Relaxed structures from a DFT study of these cases:
- bulk wurtzite Al0.67Sc0.33N; ordered alloy with zigzag chains of the rarer cation, stress-free
- bulk fcc Pt; stress-free
- a shorted capacitor of wurtzite Al0.67Sc0.33N (0001) between Pt(111) electrodes; 8 cation planes thick, ordered alloy with zigzag chains of the rarer cation, fcc Pt strained to fit the film, abrupt single-domain model

They can include metastable forms, forms that only their symmetry keeps from distorting, and reference structures, such as a clean host or a free molecule. Many lattices were held, and may come from another functional. Learned potentials proposed many of the starting structures, and made any amorphous part.

A periodic stack of film and electrode (16 Al, 1 H, 24 N, 20 Pt and 8 Sc atoms), relaxed in r2SCAN+rVV10 with its third lattice vector free:
69
Lattice="5.6364 0 0 -2.8182 4.9051 0 0.0964 2.6179 31.5571" pbc="T T T"
N 2.928 1.807 1.863
N 0.11 3.157 1.865
N 2.702 4.935 1.97
Al 4.716 1.696 2.44
Al 1.898 3.268 2.44
Sc -0.863 4.935 2.37
N 4.645 1.801 4.325
N 1.827 3.162 4.325
N -0.77 4.934 4.524
Al 2.863 1.712 4.924
Al 0.046 3.251 4.924
Sc 2.782 4.934 4.866
N 2.943 1.812 6.807
N 0.124 3.153 6.806
N 2.71 4.935 7.013
Sc -0.835 4.935 7.331
Al 4.72 1.713 7.417
Al 1.901 3.252 7.415
N 4.644 1.812 9.293
N 1.825 3.155 9.291
N -0.76 4.936 9.496
Sc 2.783 4.935 9.82
Al 2.867 1.717 9.898
Al 0.051 3.25 9.9
N 2.948 1.823 11.77
N 0.134 3.146 11.774
N 2.706 4.936 11.997
Sc -0.819 4.937 12.273
Al 4.716 1.724 12.391
Al 1.901 3.243 12.4
N 4.634 1.834 14.269
N 1.822 3.135 14.285
N -0.729 4.938 14.411
Sc 2.811 4.946 14.697
Al 2.868 1.694 14.895
Al 0.04 3.268 14.879
N 2.921 1.797 16.807
N 0.096 3.161 16.773
N 2.702 4.946 16.797
Al 1.906 3.317 17.287
Al 4.727 1.673 17.374
Sc -0.908 4.903 17.41
H 1.46 1.864 19.142
Pt 1.513 3.526 19.81
Pt 2.827 5.938 19.791
Pt 4.288 3.474 19.872
Pt 0.106 5.883 19.887
Pt 0.076 2.658 22.149
Pt -1.336 5.108 22.146
Pt 2.883 2.657 22.166
Pt 1.498 5.113 22.164
Pt 0.079 4.288 24.403
Pt 2.902 4.293 24.383
Pt -1.322 6.744 24.39
Pt 1.485 6.739 24.403
Pt 1.524 3.53 26.61
Pt 4.255 3.454 26.606
Pt 2.956 5.885 26.594
Pt 0.094 5.931 26.661
Pt 0.096 2.653 28.635
Pt -1.22 4.977 28.939
Pt 1.595 5.24 28.945
Pt 2.748 2.643 29.024
N -0.941 4.499 30.958
N 1.877 5.702 30.961
N 2.234 2.647 31.134
Sc 0.079 2.647 31.296
Al 2.953 4.315 31.541
Al 0.133 5.883 31.544

A periodic stack of film and electrode (16 Al, 1 H, 24 N, 20 Pt and 8 Sc atoms), relaxed in r2SCAN+rVV10 with its third lattice vector free:
69
Lattice="5.6364 0 0 -2.8182 4.9051 0 1.2361 -0.7685 31.6472" pbc="T T T"
Al 2.907 1.726 0.004
Al 0.086 3.192 0.003
N 5.509 0.005 1.937
N 2.983 1.82 1.867
N 0.164 3.097 1.866
Sc 1.973 0.006 2.271
Al -0.885 1.667 2.46
Al 1.933 3.248 2.459
N 4.687 1.772 4.334
N 1.869 3.143 4.334
N 2.084 0.005 4.468
Sc 5.653 0.005 4.865
Al 2.897 1.676 4.91
Al 0.078 3.239 4.909
N 2.972 1.781 6.796
N 0.154 3.136 6.796
N 5.568 0.006 7.017
Sc 2.021 0.006 7.341
Al 4.751 1.692 7.402
Al 1.932 3.224 7.403
N 4.672 1.793 9.282
N 1.854 3.125 9.282
N 2.092 0.007 9.499
Sc 5.629 0.007 9.797
Al 2.9 1.694 9.897
Al 0.081 3.224 9.897
N 2.98 1.797 11.773
N 0.162 3.123 11.773
N 5.554 0.007 11.963
Sc 2.015 0.007 12.265
Al 4.753 1.689 12.385
Al 1.935 3.231 12.384
N 4.681 1.79 14.264
N 1.863 3.131 14.265
N 2.1 0.007 14.416
Sc 5.656 0.008 14.761
Al 2.899 1.678 14.86
Al 0.081 3.242 14.861
N 2.969 1.779 16.743
N 0.153 3.142 16.744
N 5.548 0.011 16.919
Sc 2.007 0.007 17.374
Al 4.752 1.687 17.36
Al 1.938 3.237 17.355
Pt 5.881 0.064 19.736
Pt 4.476 2.502 19.741
Pt 3.081 0.063 19.839
Pt 1.665 2.526 19.762
Pt 0.239 1.688 22.052
Pt 3.068 1.708 22.078
Pt 1.666 4.141 22.078
Pt -1.174 4.156 22.057
Pt 1.671 0.913 24.311
Pt 4.487 0.894 24.299
Pt 3.09 3.341 24.298
Pt 0.254 3.353 24.273
Pt 3.097 0.144 26.511
Pt 5.916 0.089 26.47
Pt 1.654 2.509 26.532
Pt 4.519 2.5 26.531
Pt -1.102 4.151 28.643
Pt 1.674 4.153 28.626
Pt 0.253 1.603 28.92
Pt 3.079 1.811 28.928
H 0.424 4.141 30.445
N 0.228 1.099 30.972
N 3.047 2.283 30.977
Sc 6.803 -0.761 31.364
N 3.36 -0.762 31.491
